Relaxed crystal structures

Nb3MoN4 (P-6m2), relaxed in r2SCAN:
{"group": "P-6m2", "cell": {"a": 5.869, "c": 2.856}, "sites": [["Mo", "1a", 0, 0, 0], ["Nb", "3j", 0.5, 0.5, 0], ["N", "3k", 0.1655, 0.8345, 0.5], ["N", "1f", "2/3", "1/3", 0.5]]}

LuHfN2 (P4/mmm), relaxed in r2SCAN:
{"group": "P4/mmm", "cell": {"a": 3.263, "c": 4.604}, "sites": [["Lu", "1a", 0, 0, 0], ["Hf", "1d", 0.5, 0.5, 0.5], ["N", "1c", 0.5, 0.5, 0], ["N", "1b", 0, 0, 0.5]]}
